Relaxed structures: Pnma Co2Si(100) on Fm-3m Cu(110)

2 cells of Co2Si(100) on 6 of Cu(110), with [001] along [001]; the film is strained by +3.5% and +2.2% in the plane and −1.6% along its normal. The learned potential PET-MAD placed the film on the substrate, for up to three pairs of terminations. DFT then relaxed up to 6 Å on each side of the interface, with the rest of the substrate held and the rest of the film rigid, and the same atoms of each slab alone.

The interface (40 Co, 60 Cu and 20 Si atoms), relaxed in r2SCAN+rVV10:
120
Lattice="0 7.1388 0 -7.5718 0 0 0 0 38.4" pbc="T T F"
Cu -6.306 1.783 7.681
Cu -3.782 1.783 7.681
Cu -1.258 1.783 7.681
Cu -6.306 5.352 7.681
Cu -3.782 5.352 7.681
Cu -1.258 5.352 7.681
Cu -7.568 3.568 8.817
Cu -5.044 3.568 8.817
Cu -2.52 3.568 8.817
Cu -7.568 7.137 8.817
Cu -5.044 7.137 8.817
Cu -2.52 7.137 8.817
Cu -6.305 1.785 10.114
Cu -3.781 1.785 10.114
Cu -1.257 1.785 10.114
Cu -6.305 5.354 10.114
Cu -3.781 5.354 10.114
Cu -1.257 5.354 10.114
Cu -7.57 0 11.349
Cu -5.046 0 11.349
Cu -2.523 0 11.349
Cu -7.57 3.569 11.349
Cu -5.046 3.569 11.349
Cu -2.523 3.569 11.349
Cu -6.31 1.785 12.587
Cu -3.786 1.785 12.587
Cu -1.262 1.785 12.587
Cu -6.31 5.354 12.587
Cu -3.786 5.354 12.587
Cu -1.262 5.354 12.587
Cu -5.05 3.582 13.837
Cu -5.049 7.131 13.844
Cu -2.518 0.004 13.859
Cu -0.007 0.01 13.869
Cu -2.518 3.567 13.857
Cu -0.007 3.561 13.871
Cu -6.317 1.784 15.087
Cu -3.783 1.785 15.068
Cu -6.326 5.355 15.107
Cu -3.777 5.354 15.107
Cu -1.255 5.351 15.115
Cu -1.264 1.786 15.186
Cu -5.045 0.015 16.318
Cu -5.048 3.553 16.307
Cu -0.015 0.002 16.406
Cu -2.515 3.571 16.37
Cu -0.009 3.563 16.416
Cu -2.516 7.132 16.367
Cu -3.697 1.771 17.522
Cu -6.392 1.759 17.565
Cu -6.233 5.37 17.596
Cu -3.847 5.357 17.636
Cu -1.283 5.365 17.595
Cu -1.231 1.781 17.986
Cu -5.049 3.376 18.733
Cu -5.035 0.161 18.784
Cu -2.586 3.707 18.843
Cu -7.499 3.876 18.948
Cu -2.557 6.999 18.867
Cu -7.511 6.861 18.995
Co -7 1.834 19.962
Co -3.458 1.81 19.971
Co -5.415 5.276 20.154
Co -1.418 5.285 20.235
Si -1.44 2.876 20.819
Co -1.456 0.572 20.974
Si -5.254 2.903 21.002
Co -5.256 0.522 21.12
Si -3.376 6.389 21.139
Si -7.158 6.403 21.357
Co -3.35 4.082 21.463
Co -7.162 4.054 21.552
Co -7.155 1.625 22.262
Co -3.352 1.63 22.255
Co -5.233 5.62 22.539
Co -1.504 5.668 22.55
Co -5.257 3.192 23.233
Co -1.475 3.176 23.16
Si -1.476 0.814 23.323
Si -5.249 0.827 23.367
Si -3.357 4.408 23.733
Si -7.161 4.398 23.786
Co -7.149 6.731 23.895
Co -3.367 6.74 23.917
Co -7.161 2.092 24.563
Co -3.355 2.1 24.561
Co -5.252 5.17 24.906
Co -1.479 5.16 24.906
Co -5.258 0.517 25.56
Co -1.472 0.517 25.56
Si -5.258 2.867 25.662
Si -1.473 2.867 25.662
Si -7.151 6.437 26.156
Si -3.365 6.437 26.156
Co -7.152 4.078 26.282
Co -3.366 4.078 26.282
Co -7.151 1.639 26.919
Co -3.366 1.639 26.919
Co -5.258 5.627 27.264
Co -1.472 5.627 27.264
Co -5.26 3.192 27.93
Co -1.474 3.192 27.93
Si -5.258 0.839 27.951
Si -1.472 0.839 27.951
Si -7.152 4.369 28.537
Si -3.366 4.369 28.537
Co -7.151 6.76 28.517
Co -3.365 6.76 28.517
Co -7.153 2.005 29.337
Co -3.367 2.005 29.337
Co -5.26 5.281 29.665
Co -1.474 5.281 29.665
Co -5.257 0.496 30.131
Co -1.471 0.496 30.131
Si -5.26 2.905 30.291
Si -1.474 2.905 30.291
Si -7.151 6.387 30.708
Si -3.365 6.387 30.708
Co -7.153 4.115 30.781
Co -3.367 4.115 30.781

The strained slab of Pnma Co2Si(100) alone (40 Co and 20 Si atoms), relaxed in r2SCAN+rVV10:
60
Lattice="0 7.1388 0 -7.5718 0 0 0 0 24" pbc="T T F"
Co -7.154 1.853 6.666
Co -3.367 1.858 6.661
Co -5.263 5.272 6.881
Co -1.472 5.273 6.881
Si -5.259 2.982 7.372
Si -1.476 2.983 7.372
Si -7.154 6.438 7.623
Si -3.368 6.436 7.624
Co -5.261 0.599 7.675
Co -1.474 0.6 7.675
Co -7.153 4.091 8.121
Co -3.368 4.096 8.122
Co -7.154 1.627 8.858
Co -3.368 1.627 8.855
Co -5.261 5.65 9.119
Co -1.474 5.65 9.119
Co -5.261 3.171 9.748
Co -1.475 3.172 9.748
Si -5.26 0.815 9.932
Si -1.476 0.815 9.932
Si -7.154 4.381 10.353
Si -3.368 4.38 10.354
Co -7.154 6.72 10.472
Co -3.368 6.72 10.472
Co -7.154 2.088 11.145
Co -3.368 2.087 11.144
Co -5.261 5.15 11.475
Co -1.475 5.15 11.475
Co -5.261 0.506 12.135
Co -1.475 0.506 12.135
Si -5.261 2.857 12.237
Si -1.475 2.857 12.237
Si -7.153 6.427 12.731
Si -3.368 6.427 12.731
Co -7.154 4.067 12.857
Co -3.368 4.067 12.857
Co -7.154 1.629 13.494
Co -3.368 1.629 13.494
Co -5.261 5.617 13.839
Co -1.475 5.617 13.839
Si -5.26 0.828 14.526
Si -1.474 0.828 14.526
Co -5.263 3.182 14.505
Co -1.477 3.182 14.505
Si -7.154 4.359 15.112
Si -3.368 4.359 15.112
Co -7.154 6.75 15.092
Co -3.368 6.75 15.092
Co -7.155 1.995 15.912
Co -3.37 1.995 15.912
Co -5.263 5.271 16.239
Co -1.477 5.271 16.239
Co -5.26 0.486 16.706
Co -1.474 0.486 16.706
Si -5.263 2.895 16.866
Si -1.477 2.895 16.866
Si -7.154 6.376 17.283
Si -3.368 6.376 17.283
Co -7.156 4.105 17.356
Co -3.37 4.105 17.356

The interface (40 Co, 60 Cu and 20 Si atoms), relaxed in r2SCAN+rVV10:
120
Lattice="0 7.1388 0 -7.5718 0 0 0 0 38.4" pbc="T T F"
Cu -6.306 1.783 7.49
Cu -3.782 1.783 7.49
Cu -1.258 1.783 7.49
Cu -6.306 5.352 7.49
Cu -3.782 5.352 7.49
Cu -1.258 5.352 7.49
Cu -7.568 3.568 8.625
Cu -5.044 3.568 8.625
Cu -2.52 3.568 8.625
Cu -7.568 7.137 8.625
Cu -5.044 7.137 8.625
Cu -2.52 7.137 8.625
Cu -6.305 1.785 9.922
Cu -3.781 1.785 9.922
Cu -1.257 1.785 9.922
Cu -6.305 5.354 9.922
Cu -3.781 5.354 9.922
Cu -1.257 5.354 9.922
Cu -7.57 0 11.157
Cu -5.046 0 11.157
Cu -2.523 0 11.157
Cu -7.57 3.569 11.157
Cu -5.046 3.569 11.157
Cu -2.523 3.569 11.157
Cu -6.31 1.785 12.396
Cu -3.786 1.785 12.396
Cu -1.262 1.785 12.396
Cu -6.31 5.354 12.396
Cu -3.786 5.354 12.396
Cu -1.262 5.354 12.396
Cu -5.047 0.005 13.661
Cu -0.008 0.005 13.661
Cu -5.047 3.57 13.656
Cu -2.527 3.579 13.682
Cu -0.008 3.57 13.655
Cu -2.528 7.133 13.687
Cu -6.317 1.783 14.901
Cu -3.776 1.783 14.928
Cu -1.286 1.783 14.928
Cu -6.317 5.36 14.884
Cu -3.787 5.361 14.944
Cu -1.275 5.362 14.943
Cu -5.053 3.564 16.128
Cu -0.014 3.564 16.127
Cu -5.047 0.01 16.152
Cu -0.021 0.01 16.152
Cu -2.533 3.591 16.225
Cu -2.535 7.131 16.258
Cu -6.321 5.387 17.342
Cu -6.323 1.757 17.439
Cu -3.789 1.789 17.461
Cu -1.283 1.787 17.461
Cu -3.777 5.377 17.53
Cu -1.295 5.379 17.529
Cu -7.517 3.62 18.515
Cu -5.131 3.618 18.515
Cu -7.538 7.105 18.614
Cu -5.104 7.108 18.611
Cu -2.537 3.574 18.781
Cu -2.536 0.085 18.939
Co -4.232 1.903 19.911
Co -0.841 1.903 19.911
Co -4.372 4.493 20.549
Co -0.703 4.493 20.549
Si -4.358 6.798 20.722
Si -0.717 6.798 20.722
Si -6.323 3.263 20.763
Co -6.323 0.94 21.141
Si -2.537 3.27 21.108
Co -2.537 0.945 21.384
Co -6.323 5.688 21.737
Co -2.538 5.693 21.81
Co -4.491 2.511 22.186
Co -0.584 2.511 22.185
Co -4.444 0.066 22.909
Co -0.632 0.066 22.91
Si -4.449 4.821 22.892
Si -0.626 4.821 22.892
Si -6.323 1.295 23.403
Co -6.324 3.628 23.537
Co -2.538 3.61 23.499
Si -2.538 1.267 23.551
Co -6.324 6.079 24.139
Co -2.538 6.072 24.158
Co -4.45 2.073 24.559
Co -0.625 2.073 24.559
Co -4.423 4.534 25.16
Co -0.653 4.534 25.161
Si -4.431 6.883 25.277
Si -0.645 6.883 25.277
Si -6.324 3.313 25.794
Si -2.538 3.313 25.794
Co -6.323 0.963 25.897
Co -2.537 0.963 25.897
Co -6.324 5.647 26.502
Co -2.538 5.647 26.502
Co -4.432 2.506 26.907
Co -0.646 2.506 26.907
Co -4.431 0.065 27.558
Co -0.645 0.065 27.558
Si -4.43 4.849 27.557
Si -0.644 4.849 27.557
Si -6.322 1.326 28.125
Si -2.536 1.326 28.125
Co -6.324 3.671 28.177
Co -2.538 3.671 28.177
Co -6.323 6.118 28.825
Co -2.537 6.118 28.825
Co -4.429 2.18 29.338
Co -0.643 2.18 29.338
Co -4.428 4.568 29.777
Co -0.643 4.568 29.777
Si -4.428 6.87 30.161
Si -0.642 6.87 30.161
Co -6.321 0.969 30.375
Co -2.535 0.969 30.375
Si -6.323 3.316 30.433
Si -2.537 3.316 30.433
Co -6.319 5.625 30.982
Co -2.533 5.625 30.982

The strained slab of Pnma Co2Si(100) alone (40 Co and 20 Si atoms), relaxed in r2SCAN+rVV10:
60
Lattice="0 7.1388 0 -7.5718 0 0 0 0 24" pbc="T T F"
Co -4.431 2.022 6.554
Co -0.646 2.022 6.554
Co -4.431 4.503 7.13
Co -0.645 4.503 7.13
Si -4.432 6.862 7.084
Si -0.646 6.862 7.084
Si -6.324 3.343 7.453
Si -2.538 3.343 7.453
Co -6.324 1.027 7.754
Co -2.538 1.027 7.754
Co -6.324 5.786 8.198
Co -2.539 5.786 8.198
Co -4.431 2.539 8.714
Co -0.645 2.539 8.714
Co -4.432 0.115 9.347
Co -0.646 0.115 9.347
Si -4.431 4.903 9.38
Si -0.646 4.903 9.38
Si -6.325 1.299 9.966
Si -2.539 1.299 9.966
Co -6.324 3.651 9.968
Co -2.538 3.651 9.968
Co -6.325 6.103 10.601
Co -2.539 6.103 10.601
Co -4.431 2.086 11.045
Co -0.646 2.086 11.045
Co -4.432 4.549 11.63
Co -0.646 4.549 11.63
Si -4.432 6.9 11.744
Si -0.646 6.9 11.744
Si -6.325 3.331 12.261
Si -2.539 3.331 12.261
Co -6.324 0.981 12.364
Co -2.538 0.981 12.364
Co -6.325 5.665 12.969
Co -2.539 5.665 12.969
Co -4.433 2.524 13.374
Co -0.647 2.524 13.374
Co -4.432 0.083 14.025
Co -0.646 0.083 14.025
Si -4.431 4.867 14.024
Si -0.645 4.867 14.024
Si -6.323 1.344 14.592
Si -2.537 1.344 14.592
Co -6.325 3.689 14.643
Co -2.539 3.689 14.643
Co -6.324 6.136 15.292
Co -2.538 6.136 15.292
Co -4.43 2.198 15.805
Co -0.644 2.198 15.805
Co -4.429 4.586 16.244
Co -0.643 4.586 16.244
Si -4.428 6.888 16.628
Si -0.643 6.888 16.628
Co -6.322 0.986 16.842
Co -2.536 0.986 16.842
Si -6.323 3.334 16.9
Si -2.538 3.334 16.9
Co -6.32 5.642 17.449
Co -2.534 5.642 17.449

The interface (40 Co, 60 Cu and 20 Si atoms), relaxed in r2SCAN+rVV10:
120
Lattice="0 7.1388 0 -7.5718 0 0 0 0 38.4" pbc="T T F"
Cu -6.306 1.783 7.605
Cu -3.782 1.783 7.605
Cu -1.258 1.783 7.605
Cu -6.306 5.352 7.605
Cu -3.782 5.352 7.605
Cu -1.258 5.352 7.605
Cu -7.568 3.568 8.74
Cu -5.044 3.568 8.74
Cu -2.52 3.568 8.74
Cu -7.568 7.137 8.74
Cu -5.044 7.137 8.74
Cu -2.52 7.137 8.74
Cu -6.305 1.785 10.037
Cu -3.781 1.785 10.037
Cu -1.257 1.785 10.037
Cu -6.305 5.354 10.037
Cu -3.781 5.354 10.037
Cu -1.257 5.354 10.037
Cu -7.57 0 11.272
Cu -5.046 0 11.272
Cu -2.523 0 11.272
Cu -7.57 3.569 11.272
Cu -5.046 3.569 11.272
Cu -2.523 3.569 11.272
Cu -6.31 1.785 12.511
Cu -3.786 1.785 12.511
Cu -1.262 1.785 12.511
Cu -6.31 5.354 12.511
Cu -3.786 5.354 12.511
Cu -1.262 5.354 12.511
Cu -5.05 7.125 13.69
Cu -7.568 -0.001 13.801
Cu -5.051 3.575 13.776
Cu -2.508 3.569 13.794
Cu -0.022 3.569 13.792
Cu -2.533 7.138 13.802
Cu -6.331 1.824 15.023
Cu -3.775 1.824 15.024
Cu -1.268 1.746 15.088
Cu -6.336 5.316 15.056
Cu -3.771 5.316 15.058
Cu -1.268 5.387 15.063
Cu -5.055 0.014 16.01
Cu -5.056 3.59 16.307
Cu -2.481 3.58 16.322
Cu -0.059 3.58 16.317
Cu -7.519 7.111 16.354
Cu -2.592 7.111 16.354
Cu -6.34 1.914 17.546
Cu -3.777 1.915 17.547
Cu -1.273 5.417 17.631
Cu -1.272 1.654 17.654
Cu -6.306 5.173 17.71
Cu -3.81 5.169 17.72
Cu -5.06 0.031 18.212
Cu -0.103 3.51 18.845
Cu -7.326 0.009 18.875
Cu -2.797 0.011 18.871
Cu -2.439 3.504 18.854
Cu -5.062 3.336 19.203
Co -1.281 5.694 20.11
Co -5.069 5.772 20.05
Si -1.28 1.116 20.23
Si -5.069 0.965 20.253
Si -6.912 4.654 20.698
Si -3.225 4.654 20.694
Co -6.912 2.178 20.763
Co -3.224 2.176 20.764
Co -6.966 6.941 21.359
Co -3.171 6.94 21.357
Co -1.283 3.709 21.609
Co -5.068 3.755 21.699
Co -5.068 1.306 22.447
Co -1.282 1.31 22.426
Si -5.068 6.074 22.429
Si -1.283 6.065 22.442
Si -6.96 2.534 22.98
Si -3.177 2.534 22.981
Co -6.968 4.883 23.047
Co -3.169 4.883 23.047
Co -6.966 0.208 23.717
Co -3.171 0.207 23.717
Co -1.283 3.325 24.045
Co -5.068 3.323 24.071
Co -5.068 5.791 24.696
Co -1.283 5.792 24.7
Si -5.068 1.002 24.835
Si -1.283 1.007 24.834
Si -6.962 4.569 25.315
Si -3.176 4.569 25.315
Co -6.961 2.219 25.418
Co -3.175 2.219 25.418
Co -6.961 6.877 26.065
Co -3.175 6.877 26.065
Co -5.071 3.803 26.398
Co -1.285 3.803 26.398
Co -5.068 1.294 27.057
Co -1.283 1.294 27.057
Si -5.067 6.086 27.176
Si -1.282 6.086 27.176
Si -6.96 2.539 27.61
Si -3.175 2.539 27.61
Co -6.961 4.893 27.816
Co -3.175 4.893 27.816
Co -6.96 0.255 28.42
Co -3.174 0.255 28.42
Co -5.066 3.323 28.688
Co -1.281 3.323 28.688
Co -5.067 5.805 29.432
Co -1.281 5.805 29.432
Si -5.066 1.011 29.884
Si -1.28 1.011 29.884
Co -6.96 2.311 29.901
Co -3.174 2.311 29.901
Si -6.96 4.694 30.16
Si -3.174 4.694 30.16
Co -6.958 6.995 30.63
Co -3.172 6.995 30.63
Co -5.066 3.524 30.865
Co -1.28 3.524 30.865

The strained slab of Pnma Co2Si(100) alone (40 Co and 20 Si atoms), relaxed in r2SCAN+rVV10:
60
Lattice="0 7.1388 0 -7.5718 0 0 0 0 24" pbc="T T F"
Si -5.072 0.874 6.736
Si -1.286 0.875 6.736
Co -5.072 5.757 6.655
Co -1.286 5.757 6.655
Si -6.965 4.563 7.122
Si -3.179 4.563 7.122
Co -6.965 2.146 7.316
Co -3.179 2.146 7.316
Co -6.965 6.943 7.803
Co -3.179 6.943 7.803
Co -5.072 3.653 8.112
Co -1.286 3.653 8.112
Co -5.072 1.271 8.935
Co -1.286 1.271 8.935
Si -5.072 6.015 8.891
Si -1.286 6.015 8.891
Si -6.965 2.496 9.482
Si -3.179 2.496 9.482
Co -6.965 4.842 9.51
Co -3.179 4.842 9.51
Co -6.965 0.157 10.179
Co -3.179 0.157 10.179
Co -5.072 3.304 10.524
Co -1.286 3.304 10.524
Co -5.072 5.759 11.16
Co -1.286 5.759 11.16
Si -5.072 0.966 11.309
Si -1.286 0.966 11.309
Si -6.965 4.537 11.784
Si -3.179 4.537 11.784
Co -6.964 2.187 11.887
Co -3.179 2.187 11.887
Co -6.964 6.845 12.534
Co -3.178 6.845 12.534
Co -5.074 3.771 12.867
Co -1.288 3.771 12.867
Co -5.072 1.262 13.526
Co -1.286 1.262 13.526
Si -5.071 6.055 13.645
Si -1.285 6.055 13.645
Si -6.964 2.507 14.079
Si -3.178 2.507 14.079
Co -6.964 4.861 14.285
Co -3.178 4.861 14.285
Co -6.963 0.223 14.889
Co -3.178 0.223 14.889
Co -5.07 3.291 15.157
Co -1.284 3.291 15.157
Co -5.07 5.773 15.901
Co -1.284 5.773 15.901
Si -5.069 0.979 16.354
Si -1.284 0.979 16.354
Co -6.963 2.279 16.37
Co -3.177 2.279 16.37
Si -6.963 4.662 16.629
Si -3.177 4.662 16.629
Co -6.961 6.963 17.099
Co -3.175 6.963 17.099
Co -5.069 3.492 17.334
Co -1.283 3.492 17.334
